Relaxed surfaces of BaSc3Ru2Ge (I4/mmm)

Miller indices refer to the conventional cell with roughly a = 4.6 Å, c = 28.7 Å. A slab's termination, or an adsorbate's site, needn't be the most stable one. Unless it was free, the lattice is the bulk crystal's, which may come from another functional.

A (001) slab (2 Ba, 2 Ge, 4 Ru and 6 Sc atoms), relaxed in r2SCAN:
14
Lattice="4.6369 0 0 0 4.6369 0 0 0 27.6742" pbc="T T F"
Ba 0 0 7.888
Ge 2.318 2.318 9.125
Sc 2.318 0 10.784
Sc 0 2.318 10.784
Ru 0 0 12.213
Ru 2.318 2.318 12.238
Sc 2.318 0 13.837
Sc 0 2.318 13.837
Ru 2.318 2.318 15.437
Ru 0 0 15.461
Sc 2.318 0 16.89
Sc 0 2.318 16.89
Ge 2.318 2.318 18.55
Ba 0 0 19.786

A (001) slab with Ba2 beyond the crystal's formula (6 Ba, 4 Ge, 8 Ru and 12 Sc atoms), relaxed in r2SCAN:
30
Lattice="4.6369 0 0 0 9.2737 0 0 0 32.1091" pbc="T T F"
Ba 0 0 8.016
Ba 2.318 2.505 10.11
Ba 2.318 6.769 10.11
Ge 0 0 11.281
Ge 0 4.637 11.418
Sc 2.318 0 12.968
Sc 0 2.308 13.002
Sc 2.318 4.637 13.036
Sc 0 6.966 13.002
Ru 0 0 14.439
Ru 2.318 2.306 14.432
Ru 2.318 6.968 14.432
Ru 0 4.637 14.459
Sc 2.318 0 16.055
Sc 0 2.313 16.055
Sc 2.318 4.637 16.055
Sc 0 6.961 16.055
Ru 0 0 17.67
Ru 2.318 2.306 17.677
Ru 0 4.637 17.65
Ru 2.318 6.968 17.677
Sc 2.318 0 19.141
Sc 0 2.308 19.107
Sc 2.318 4.637 19.073
Sc 0 6.966 19.107
Ge 0 4.637 20.691
Ge 0 0 20.828
Ba 2.318 2.505 21.999
Ba 2.318 6.769 21.999
Ba 0 0 24.093

A (001) slab with Ba2 beyond the crystal's formula (4 Ba, 2 Ge, 4 Ru and 6 Sc atoms), relaxed in r2SCAN:
16
Lattice="4.6369 0 0 0 4.6369 0 0 0 32.1091" pbc="T T F"
Ba 0 0 7.885
Ba 2.318 2.318 10.182
Ge 0 0 11.333
Sc 2.318 0 13.004
Sc 0 2.318 13.004
Ru 0 0 14.45
Ru 2.318 2.318 14.433
Sc 2.318 0 16.055
Sc 0 2.318 16.055
Ru 0 0 17.659
Ru 2.318 2.318 17.676
Sc 2.318 0 19.105
Sc 0 2.318 19.105
Ge 0 0 20.776
Ba 2.318 2.318 21.927
Ba 0 0 24.224

A (001) slab with Ba2Ru4Sc6 beyond the crystal's formula (8 Ba, 6 Ge, 16 Ru and 24 Sc atoms), relaxed in r2SCAN:
54
Lattice="4.6369 0 0 0 9.2737 0 0 0 41.7658" pbc="T T F"
Ba 0 4.864 7.707
Ba 0 9.097 7.706
Ge 2.318 6.981 9.055
Sc 2.318 0.053 10.777
Sc 0 2.344 10.806
Sc 2.318 4.635 10.776
Sc 0 6.981 10.759
Ru 0 0.04 12.168
Ru 2.318 2.344 12.233
Ru 0 4.649 12.167
Ru 2.318 6.981 12.179
Sc 2.318 0.023 13.819
Sc 0 2.344 13.833
Sc 2.318 4.665 13.819
Sc 0 6.981 13.808
Ru 0 0.024 15.441
Ru 2.318 2.344 15.446
Ru 0 4.663 15.441
Ru 2.318 6.98 15.424
Sc 2.318 0.027 16.873
Sc 0 2.343 16.882
Sc 2.318 4.658 16.874
Sc 0 6.978 16.869
Ge 2.318 2.342 18.548
Ge 2.318 6.976 18.527
Ba 0 0.017 19.753
Ba 0 4.653 19.765
Ba 2.318 2.302 22.013
Ba 2.318 6.939 22.001
Ge 0 4.616 23.238
Ge 0 9.251 23.218
Sc 0 2.291 24.893
Sc 2.318 4.614 24.897
Sc 0 6.934 24.892
Sc 2.318 9.249 24.883
Ru 2.318 2.295 26.325
Ru 0 4.612 26.342
Ru 2.318 6.929 26.325
Ru 0 9.249 26.32
Sc 0 2.295 27.947
Sc 0 6.927 27.947
Sc 2.318 9.248 27.933
Sc 2.318 4.611 27.958
Ru 0 9.248 29.533
Ru 2.318 2.279 29.598
Ru 0 4.611 29.587
Ru 2.318 6.943 29.598
Sc 0 2.265 30.989
Sc 2.318 4.611 31.007
Sc 0 6.957 30.989
Sc 2.318 9.248 30.959
Ge 0 4.612 32.711
Ba 2.318 2.495 34.06
Ba 2.318 6.728 34.059
